Relaxed structures from a DFT study of Cu on Al's site at the 1/2⟨110⟩ edge dislocation in Al (Fm-3m)

They can include metastable forms and reference structures, such as a clean host or a free molecule. Learned potentials proposed many of the starting structures, and made any amorphous part.

The defect in the dipole's cell (Al743Cu), relaxed in PBEsol with the first 504 atoms held:
744
Lattice="44.2214 0 0 0.0733 27.8419 2.4589 0 0 9.8355" pbc="T T T"
Al 5.705 1.381 0.748
Al 17.616 1.38 0.744
Al 8.663 1.494 0.717
Al 11.652 1.538 0.703
Al 14.649 1.497 0.713
Al 26.454 0.918 0.82
Al 23.516 1.069 0.798
Al 44.054 1.094 0.795
Al 2.763 1.239 0.775
Al 20.571 1.227 0.774
Al 29.549 7.71 0.784
Al 32.38 7.662 0.786
Al 35.214 7.672 0.785
Al 38.047 7.735 0.78
Al 26.724 7.805 0.781
Al 40.875 7.838 0.775
Al 23.913 7.932 0.781
Al 43.688 7.966 0.775
Al 2.254 8.104 0.787
Al 21.132 8.079 0.795
Al 18.395 8.247 0.841
Al 4.997 8.258 0.827
Al 7.69 8.405 0.917
Al 15.707 8.394 0.939
Al 10.361 8.413 1.019
Al 13.035 8.398 1.031
Al 7.086 3.719 1.524
Al 16.238 3.718 1.517
Al 10.112 3.793 1.476
Al 13.195 3.79 1.47
Al 33.798 3.027 1.644
Al 27.994 3.139 1.628
Al 30.898 3.052 1.641
Al 36.697 3.073 1.636
Al 39.597 3.172 1.621
Al 25.085 3.265 1.61
Al 42.499 3.298 1.605
Al 1.188 3.435 1.587
Al 22.164 3.411 1.589
Al 4.118 3.578 1.564
Al 19.221 3.568 1.561
Al 28.193 10.083 1.593
Al 25.406 10.202 1.598
Al 42.198 10.234 1.595
Al 0.751 10.38 1.605
Al 22.637 10.352 1.61
Al 3.505 10.539 1.625
Al 19.889 10.521 1.634
Al 22.864 17.443 1.628
Al 3.306 17.599 1.646
Al 20.097 17.596 1.641
Al 6.101 17.719 1.649
Al 17.312 17.719 1.646
Al 8.904 17.8 1.65
Al 11.71 17.828 1.65
Al 14.514 17.8 1.649
Al 6.241 10.697 1.658
Al 17.155 10.689 1.668
Al 8.977 10.79 1.696
Al 11.7 10.8 1.716
Al 14.421 10.78 1.704
Al 11.655 6.036 2.095
Al 8.524 6.027 2.199
Al 14.783 6.018 2.173
Al 5.454 5.922 2.335
Al 17.883 5.912 2.322
Al 32.364 5.342 2.441
Al 29.497 5.393 2.436
Al 35.23 5.352 2.439
Al 38.097 5.42 2.431
Al 26.625 5.492 2.425
Al 40.967 5.527 2.42
Al 23.745 5.62 2.411
Al 43.842 5.652 2.407
Al 2.512 5.784 2.388
Al 20.845 5.761 2.386
Al 24.095 12.63 2.425
Al 2.047 12.819 2.445
Al 21.346 12.799 2.448
Al 1.468 26.739 2.443
Al 22.008 26.727 2.445
Al 4.394 26.88 2.424
Al 19.069 26.879 2.423
Al 7.321 27.003 2.404
Al 16.133 27.007 2.401
Al 4.802 12.976 2.467
Al 18.598 12.964 2.473
Al 7.563 13.094 2.491
Al 10.326 13.146 2.512
Al 13.083 13.143 2.515
Al 15.841 13.085 2.497
Al 21.592 19.866 2.459
Al 4.633 19.992 2.464
Al 18.784 19.995 2.46
Al 7.463 20.091 2.46
Al 10.297 20.148 2.455
Al 13.13 20.15 2.454
Al 15.961 20.096 2.456
Al 24.955 26.569 2.469
Al 22.045 1.147 3.245
Al 1.297 1.166 3.244
Al 4.233 1.311 3.221
Al 19.095 1.305 3.219
Al 7.181 1.444 3.191
Al 16.135 1.446 3.186
Al 10.153 1.526 3.166
Al 13.155 1.528 3.164
Al 30.964 7.679 3.245
Al 33.797 7.66 3.245
Al 36.631 7.697 3.241
Al 28.135 7.753 3.241
Al 39.463 7.782 3.236
Al 25.316 7.866 3.239
Al 42.284 7.9 3.233
Al 0.865 8.034 3.237
Al 22.517 8.003 3.244
Al 27.922 0.852 3.29
Al 24.986 0.992 3.268
Al 42.591 1.023 3.263
Al 3.632 8.179 3.261
Al 19.757 8.16 3.271
Al 6.349 8.34 3.325
Al 17.047 8.333 3.343
Al 22.78 15.08 3.26
Al 20.027 15.244 3.281
Al 3.373 15.255 3.282
Al 6.145 15.385 3.292
Al 17.263 15.379 3.293
Al 8.927 15.467 3.3
Al 11.709 15.494 3.305
Al 14.488 15.464 3.302
Al 23.22 22.108 3.301
Al 3.112 22.243 3.283
Al 20.329 22.245 3.282
Al 5.983 22.359 3.272
Al 8.851 22.444 3.263
Al 14.583 22.448 3.261
Al 17.453 22.364 3.269
Al 11.717 22.477 3.258
Al 9.027 8.428 3.433
Al 11.697 8.394 3.499
Al 14.37 8.41 3.452
Al 11.652 3.796 3.923
Al 2.65 3.506 4.036
Al 20.697 3.488 4.035
Al 17.735 3.647 4
Al 5.596 3.651 4.005
Al 8.59 3.769 3.958
Al 14.726 3.768 3.95
Al 32.348 3.03 4.102
Al 35.247 3.042 4.1
Al 29.447 3.089 4.094
Al 38.147 3.118 4.088
Al 26.541 3.199 4.078
Al 41.047 3.233 4.072
Al 23.627 3.337 4.059
Al 43.952 3.366 4.055
Al 26.798 10.138 4.054
Al 24.019 10.274 4.062
Al 43.587 10.305 4.057
Al 21.261 10.434 4.079
Al 2.13 10.458 4.072
Al 4.874 10.62 4.099
Al 18.521 10.609 4.109
Al 15.787 10.747 4.146
Al 7.609 10.757 4.136
Al 21.483 17.522 4.095
Al 4.702 17.663 4.107
Al 18.706 17.662 4.103
Al 7.502 17.765 4.108
Al 10.307 17.821 4.109
Al 13.113 17.821 4.108
Al 15.914 17.766 4.107
Al 24.828 24.307 4.126
Al 1.567 24.467 4.101
Al 21.895 24.46 4.102
Al 4.472 24.598 4.084
Al 18.979 24.6 4.082
Al 7.372 24.71 4.068
Al 16.072 24.715 4.065
Al 10.271 24.779 4.057
Al 13.17 24.782 4.056
Al 10.341 10.801 4.169
Al 13.059 10.794 4.173
Al 10.096 6.039 4.586
Al 13.213 6.032 4.57
Al 6.968 5.985 4.738
Al 16.353 5.978 4.715
Al 19.376 5.836 4.822
Al 3.973 5.853 4.828
Al 11.724 27.094 4.846
Al 33.797 5.339 4.899
Al 28.062 5.438 4.89
Al 30.931 5.361 4.898
Al 36.663 5.38 4.894
Al 39.532 5.47 4.885
Al 25.187 5.554 4.878
Al 42.403 5.588 4.873
Al 1.063 5.718 4.858
Al 22.299 5.689 4.859
Al 25.473 12.552 4.875
Al 0.669 12.738 4.894
Al 22.72 12.714 4.894
Al 3.424 12.899 4.914
Al 19.973 12.884 4.919
Al 6.181 13.042 4.938
Al 17.221 13.032 4.944
Al 22.986 19.793 4.912
Al 3.223 19.931 4.925
Al 20.191 19.933 4.919
Al 6.047 20.046 4.921
Al 17.374 20.05 4.917
Al 8.88 20.126 4.916
Al 14.546 20.129 4.914
Al 11.713 20.156 4.913
Al 23.481 26.648 4.915
Al 44.226 26.667 4.911
Al 2.931 26.811 4.892
Al 20.538 26.804 4.893
Al 5.857 26.946 4.872
Al 17.601 26.947 4.871
Al 8.787 27.05 4.854
Al 14.664 27.054 4.852
Al 8.945 13.128 4.961
Al 14.462 13.121 4.967
Al 11.705 13.151 4.976
Al 8.663 1.494 5.635
Al 11.652 1.538 5.621
Al 14.649 1.497 5.631
Al 26.454 0.919 5.738
Al 23.516 1.069 5.716
Al 44.054 1.094 5.713
Al 2.763 1.239 5.692
Al 20.571 1.227 5.692
Al 5.705 1.381 5.666
Al 17.616 1.38 5.662
Al 29.549 7.71 5.702
Al 32.38 7.662 5.704
Al 35.214 7.672 5.702
Al 38.047 7.735 5.698
Al 26.724 7.805 5.698
Al 40.875 7.838 5.693
Al 23.913 7.932 5.698
Al 43.688 7.966 5.693
Al 2.254 8.104 5.704
Al 21.132 8.079 5.712
Al 4.997 8.258 5.745
Al 24.154 14.994 5.707
Al 1.99 15.178 5.734
Al 21.405 15.164 5.73
Al 4.758 15.325 5.746
Al 18.647 15.317 5.747
Al 21.772 22.178 5.749
Al 4.548 22.304 5.736
Al 18.89 22.308 5.734
Al 7.418 22.407 5.726
Al 16.018 22.412 5.723
Al 10.284 22.468 5.719
Al 13.15 22.47 5.718
Al 18.395 8.247 5.759
Al 7.69 8.405 5.835
Al 7.536 15.433 5.756
Al 15.876 15.428 5.757
Al 10.318 15.488 5.762
Al 13.099 15.486 5.763
Al 10.361 8.413 5.937
Al 13.035 8.397 5.948
Al 15.707 8.394 5.856
Al 7.086 3.719 6.442
Al 16.238 3.718 6.435
Al 10.112 3.792 6.393
Al 13.195 3.789 6.388
Al 27.994 3.139 6.546
Al 39.597 3.172 6.539
Al 25.085 3.265 6.528
Al 42.499 3.298 6.522
Al 1.188 3.435 6.505
Al 22.164 3.411 6.507
Al 4.118 3.578 6.481
Al 19.221 3.568 6.479
Al 28.193 10.083 6.511
Al 25.406 10.202 6.516
Al 42.198 10.234 6.512
Al 0.751 10.38 6.522
Al 22.637 10.352 6.528
Al 3.505 10.539 6.543
Al 22.864 17.443 6.545
Al 20.435 24.532 6.55
Al 5.922 24.658 6.534
Al 17.525 24.662 6.532
Al 8.822 24.752 6.52
Al 11.72 24.79 6.514
Al 14.621 24.756 6.518
Al 33.798 3.027 6.561
Al 30.898 3.052 6.558
Al 36.697 3.073 6.554
Al 19.889 10.521 6.552
Al 6.241 10.697 6.576
Al 17.155 10.689 6.586
Al 8.977 10.79 6.614
Al 11.7 10.8 6.634
Al 14.421 10.78 6.622
Al 3.306 17.599 6.564
Al 20.097 17.596 6.559
Al 6.101 17.719 6.567
Al 17.312 17.719 6.564
Al 8.904 17.8 6.567
Al 11.71 17.828 6.567
Al 14.514 17.8 6.566
Al 23.359 24.385 6.572
Al 3.02 24.534 6.551
Al 11.655 6.036 7.013
Al 8.525 6.027 7.116
Al 14.782 6.018 7.09
Al 17.883 5.912 7.24
Al 38.097 5.42 7.349
Al 26.625 5.492 7.343
Al 40.967 5.527 7.338
Al 23.745 5.62 7.328
Al 43.842 5.652 7.325
Al 2.512 5.784 7.306
Al 20.845 5.761 7.304
Al 5.454 5.922 7.253
Al 24.095 12.63 7.343
Al 4.394 26.88 7.342
Al 19.069 26.879 7.341
Al 7.321 27.003 7.321
Al 16.133 27.007 7.319
Al 10.255 27.081 7.307
Al 13.195 27.084 7.307
Al 32.364 5.342 7.358
Al 29.497 5.393 7.354
Al 35.23 5.352 7.356
Al 2.047 12.819 7.362
Al 21.346 12.799 7.365
Al 4.802 12.976 7.385
Al 18.598 12.964 7.391
Al 7.563 13.094 7.408
Al 10.326 13.146 7.43
Al 13.083 13.143 7.433
Al 15.841 13.085 7.415
Al 21.592 19.866 7.376
Al 4.633 19.992 7.382
Al 18.784 19.995 7.377
Al 7.463 20.091 7.377
Al 10.297 20.148 7.373
Al 13.13 20.15 7.372
Al 15.961 20.096 7.374
Al 24.955 26.569 7.387
Al 1.468 26.739 7.361
Al 22.008 26.727 7.363
Al 4.233 1.311 8.139
Al 19.095 1.305 8.136
Al 7.181 1.444 8.108
Al 16.135 1.446 8.104
Al 10.153 1.526 8.083
Al 13.154 1.528 8.081
Al 27.922 0.852 8.207
Al 24.986 0.992 8.185
Al 42.591 1.023 8.18
Al 22.045 1.147 8.163
Al 1.297 1.166 8.161
Al 30.964 7.68 8.162
Al 33.797 7.66 8.162
Al 36.631 7.697 8.159
Al 28.135 7.753 8.158
Al 39.463 7.782 8.153
Al 25.316 7.866 8.156
Al 42.284 7.9 8.15
Al 0.865 8.034 8.155
Al 22.518 8.003 8.161
Al 3.632 8.179 8.178
Al 19.757 8.159 8.188
Al 6.349 8.34 8.242
Al 22.78 15.08 8.178
Al 20.027 15.244 8.198
Al 3.373 15.255 8.199
Al 6.145 15.385 8.21
Al 17.263 15.379 8.211
Al 8.927 15.467 8.218
Al 11.709 15.494 8.223
Al 14.488 15.464 8.22
Al 23.22 22.108 8.219
Al 3.112 22.243 8.201
Al 20.329 22.245 8.2
Al 5.983 22.359 8.19
Al 8.851 22.444 8.18
Al 14.583 22.448 8.178
Al 17.453 22.364 8.187
Al 11.717 22.477 8.176
Al 17.047 8.334 8.26
Al 9.026 8.428 8.35
Al 11.697 8.394 8.416
Al 14.37 8.41 8.369
Al 11.652 3.796 8.841
Al 17.735 3.647 8.917
Al 5.597 3.651 8.922
Al 8.59 3.769 8.875
Al 14.726 3.768 8.867
Al 32.348 3.03 9.02
Al 35.247 3.042 9.017
Al 29.447 3.089 9.011
Al 38.147 3.118 9.005
Al 26.541 3.199 8.996
Al 41.047 3.233 8.989
Al 23.627 3.337 8.976
Al 43.952 3.366 8.972
Al 2.649 3.506 8.953
Al 20.697 3.488 8.953
Al 26.798 10.138 8.971
Al 24.019 10.274 8.979
Al 43.587 10.305 8.975
Al 21.261 10.434 8.996
Al 2.13 10.458 8.99
Al 4.874 10.62 9.017
Al 18.522 10.609 9.026
Al 21.483 17.522 9.012
Al 4.702 17.663 9.024
Al 18.706 17.662 9.021
Al 7.502 17.765 9.025
Al 10.307 17.821 9.026
Al 13.113 17.821 9.025
Al 15.914 17.766 9.024
Al 24.828 24.307 9.044
Al 1.567 24.467 9.018
Al 21.895 24.46 9.019
Al 4.472 24.598 9.001
Al 18.979 24.6 8.999
Al 7.372 24.71 8.985
Al 16.072 24.715 8.983
Al 10.271 24.779 8.975
Al 13.17 24.782 8.974
Al 15.787 10.747 9.063
Al 7.609 10.757 9.053
Al 10.341 10.801 9.086
Al 13.059 10.794 9.09
Al 10.095 6.039 9.503
Al 13.213 6.032 9.488
Al 16.352 5.978 9.631
Al 19.376 5.836 9.739
Al 3.973 5.853 9.745
Al 6.968 5.985 9.654
Al 33.797 5.339 9.816
Al 28.062 5.438 9.807
Al 30.931 5.361 9.815
Al 36.663 5.38 9.811
Al 39.532 5.47 9.802
Al 25.187 5.554 9.795
Al 42.403 5.588 9.79
Al 1.063 5.718 9.775
Al 22.299 5.689 9.777
Al 25.473 12.552 9.792
Al 0.669 12.738 9.811
Al 22.72 12.714 9.812
Al 3.424 12.899 9.832
Al 19.973 12.884 9.837
Al 22.986 19.793 9.829
Al 3.223 19.932 9.842
Al 20.191 19.933 9.836
Al 6.047 20.046 9.838
Al 17.374 20.05 9.834
Al 8.88 20.126 9.833
Al 14.546 20.129 9.831
Al 11.713 20.156 9.83
Al 23.481 26.648 9.833
Al 44.226 26.667 9.828
Al 2.931 26.811 9.81
Al 20.538 26.804 9.81
Al 5.857 26.946 9.79
Al 17.601 26.948 9.788
Al 8.787 27.05 9.771
Al 11.724 27.094 9.764
Al 14.664 27.054 9.77
Al 6.181 13.042 9.855
Al 17.221 13.032 9.861
Al 8.945 13.128 9.878
Al 14.462 13.122 9.884
Al 11.705 13.151 9.893
Al 24.154 14.994 10.624
Al 21.405 15.164 10.648
Al 7.418 22.407 10.643
Al 16.018 22.412 10.64
Al 10.284 22.468 10.636
Al 13.15 22.47 10.635
Al 1.99 15.178 10.651
Al 4.758 15.325 10.664
Al 18.647 15.317 10.664
Al 7.536 15.433 10.673
Al 15.876 15.428 10.674
Al 10.318 15.488 10.68
Al 13.099 15.486 10.681
Al 21.772 22.178 10.667
Al 4.548 22.304 10.654
Al 18.89 22.308 10.651
Al 17.525 24.662 11.449
Al 8.822 24.751 11.437
Al 11.72 24.79 11.431
Al 14.621 24.756 11.435
Al 23.359 24.385 11.489
Al 3.02 24.534 11.468
Al 20.435 24.532 11.468
Al 5.922 24.658 11.452
Al 10.255 27.081 12.225
Al 13.195 27.084 12.224
Al 32.337 0.716 0.847
Al 35.269 0.738 0.843
Al 29.398 0.79 0.838
Al 38.199 0.824 0.828
Al 41.13 0.956 0.812
Al 31.089 17.039 1.546
Al 33.799 17.031 1.547
Al 30.992 10.008 1.592
Al 33.798 9.986 1.593
Al 36.603 10.023 1.593
Al 39.406 10.113 1.593
Al 28.348 17.116 1.57
Al 36.501 17.052 1.581
Al 39.226 17.172 1.612
Al 25.612 17.275 1.603
Al 41.976 17.312 1.629
Al 0.521 17.457 1.642
Al 32.534 19.437 2.205
Cu 35.107 19.196 2.339
Al 29.817 19.417 2.283
Al 32.405 12.323 2.4
Al 35.186 12.334 2.403
Al 29.625 12.376 2.401
Al 37.968 12.396 2.41
Al 26.854 12.483 2.41
Al 40.745 12.514 2.417
Al 43.509 12.662 2.429
Al 27.115 19.55 2.39
Al 37.667 19.473 2.382
Al 40.437 19.599 2.44
Al 24.375 19.718 2.442
Al 43.222 19.731 2.463
Al 1.809 19.865 2.467
Al 30.9 26.291 2.519
Al 33.9 26.255 2.523
Al 36.865 26.324 2.506
Al 27.918 26.416 2.495
Al 39.828 26.46 2.482
Al 42.764 26.598 2.461
Al 31.036 14.684 3.194
Al 33.793 14.665 3.191
Al 36.554 14.7 3.212
Al 28.279 14.77 3.213
Al 39.317 14.796 3.234
Al 25.527 14.912 3.236
Al 30.87 0.742 3.301
Al 33.803 0.714 3.306
Al 36.735 0.774 3.294
Al 39.663 0.886 3.276
Al 42.071 14.948 3.253
Al 0.608 15.102 3.269
Al 26.151 21.961 3.341
Al 41.566 21.983 3.314
Al 0.238 22.111 3.295
Al 35.55 21.615 3.432
Al 38.614 21.852 3.369
Al 29.201 21.822 3.453
Al 32.343 21.781 3.585
Al 32.426 17.002 3.999
Al 35.145 17.003 4.006
Al 29.71 17.06 4.012
Al 37.886 17.068 4.05
Al 26.978 17.189 4.045
Al 29.591 10.039 4.051
Al 32.393 9.989 4.051
Al 35.201 9.998 4.051
Al 38.007 10.062 4.052
Al 40.804 10.171 4.053
Al 40.609 17.234 4.078
Al 24.24 17.361 4.075
Al 43.359 17.384 4.094
Al 1.911 17.529 4.104
Al 39.945 24.19 4.139
Al 42.88 24.329 4.115
Al 30.823 24.031 4.203
Al 33.96 23.962 4.194
Al 36.942 24.022 4.161
Al 27.8 24.147 4.158
Al 33.806 19.405 4.629
Al 31.138 19.403 4.685
Al 36.435 19.33 4.789
Al 28.456 19.466 4.801
Al 31.014 12.343 4.858
Al 33.795 12.318 4.858
Al 28.239 12.423 4.864
Al 36.578 12.355 4.865
Al 39.358 12.45 4.873
Al 42.128 12.586 4.882
Al 39.099 19.513 4.874
Al 25.747 19.636 4.88
Al 41.843 19.664 4.914
Al 0.407 19.798 4.925
Al 38.341 26.379 4.944
Al 26.435 26.489 4.94
Al 41.295 26.526 4.928
Al 32.407 26.253 4.978
Al 35.386 26.282 4.975
Al 29.402 26.351 4.969
Al 38.202 0.827 5.745
Al 41.128 0.954 5.728
Al 29.657 14.719 5.661
Al 32.414 14.662 5.652
Al 35.173 14.663 5.665
Al 37.937 14.736 5.686
Al 26.901 14.834 5.682
Al 40.694 14.871 5.704
Al 43.449 15.024 5.721
Al 1.677 22.177 5.747
Al 32.336 0.719 5.765
Al 35.269 0.735 5.761
Al 29.397 0.79 5.755
Al 27.657 21.885 5.845
Al 40.099 21.915 5.79
Al 24.678 22.035 5.776
Al 43.017 22.048 5.763
Al 37.064 21.77 5.881
Al 33.951 21.746 6.021
Al 30.779 21.782 6
Al 33.786 17.007 6.449
Al 30.992 10.008 6.51
Al 33.797 9.986 6.51
Al 36.604 10.023 6.511
Al 39.407 10.112 6.511
Al 31.071 17.027 6.46
Al 36.513 17.022 6.491
Al 28.341 17.111 6.488
Al 39.242 17.155 6.528
Al 25.608 17.273 6.52
Al 41.982 17.308 6.548
Al 0.524 17.456 6.559
Al 29.304 24.077 6.64
Al 38.455 24.114 6.598
Al 26.309 24.228 6.598
Al 41.418 24.261 6.583
Al 0.116 24.397 6.566
Al 32.38 23.994 6.666
Al 35.457 24.004 6.655
Al 32.449 19.417 7.118
Al 29.782 19.411 7.207
Al 35.103 19.367 7.179
Al 32.404 12.321 7.318
Al 35.187 12.329 7.322
Al 29.625 12.376 7.32
Al 37.969 12.395 7.329
Al 26.855 12.482 7.328
Al 40.743 12.517 7.336
Al 43.509 12.662 7.347
Al 37.759 19.434 7.324
Al 27.099 19.547 7.307
Al 40.47 19.591 7.362
Al 24.37 19.717 7.359
Al 43.234 19.731 7.381
Al 1.812 19.865 7.385
Al 30.898 26.294 7.434
Al 33.895 26.259 7.443
Al 36.87 26.332 7.42
Al 27.916 26.416 7.413
Al 39.823 26.456 7.392
Al 42.764 26.598 7.377
Al 31.034 14.683 8.111
Al 33.793 14.656 8.114
Al 36.556 14.691 8.137
Al 28.277 14.77 8.131
Al 30.865 0.744 8.221
Al 33.802 0.717 8.224
Al 36.737 0.775 8.214
Al 39.667 0.889 8.196
Al 39.315 14.805 8.155
Al 25.526 14.911 8.153
Al 42.07 14.949 8.173
Al 0.607 15.102 8.187
Al 41.569 21.986 8.231
Al 0.239 22.112 8.214
Al 38.629 21.861 8.269
Al 26.152 21.961 8.259
Al 35.519 21.749 8.448
Al 29.197 21.825 8.376
Al 32.367 21.767 8.508
Al 32.432 17.005 8.916
Al 35.147 17.001 8.922
Al 29.711 17.06 8.934
Al 29.591 10.04 8.97
Al 32.394 9.991 8.97
Al 35.201 9.999 8.97
Al 38.006 10.063 8.97
Al 40.804 10.172 8.971
Al 37.867 17.094 8.979
Al 26.976 17.187 8.964
Al 40.602 17.238 9.001
Al 24.239 17.359 8.994
Al 43.359 17.383 9.013
Al 1.911 17.53 9.022
Al 39.948 24.198 9.049
Al 42.881 24.331 9.033
Al 30.83 24.027 9.117
Al 33.926 23.988 9.134
Al 36.973 24.062 9.08
Al 27.798 24.151 9.075
Al 31.123 19.409 9.618
Al 33.776 19.372 9.606
Al 28.448 19.465 9.722
Al 31.015 12.345 9.777
Al 33.796 12.321 9.778
Al 28.239 12.425 9.783
Al 36.576 12.357 9.785
Al 39.357 12.454 9.791
Al 42.127 12.589 9.8
Al 36.384 19.39 9.782
Al 39.083 19.53 9.806
Al 25.744 19.636 9.8
Al 41.836 19.664 9.834
Al 0.406 19.798 9.844
Al 41.297 26.529 9.844
Al 29.403 26.35 9.884
Al 32.395 26.264 9.902
Al 35.388 26.283 9.897
Al 38.352 26.392 9.868
Al 26.434 26.49 9.858
Al 29.659 14.723 10.58
Al 32.415 14.666 10.569
Al 35.173 14.681 10.585
Al 37.935 14.742 10.603
Al 26.901 14.836 10.601
Al 40.691 14.877 10.623
Al 43.449 15.025 10.639
Al 40.111 21.929 10.706
Al 24.678 22.036 10.693
Al 43.018 22.048 10.68
Al 1.677 22.177 10.666
Al 37.151 21.821 10.771
Al 27.653 21.888 10.762
Al 30.784 21.793 10.912
Al 33.977 21.707 10.962
Al 38.472 24.133 11.535
Al 26.309 24.229 11.518
Al 41.42 24.264 11.501
Al 0.116 24.397 11.485
Al 32.389 23.991 11.59
Al 35.463 23.978 11.566
Al 29.303 24.079 11.554
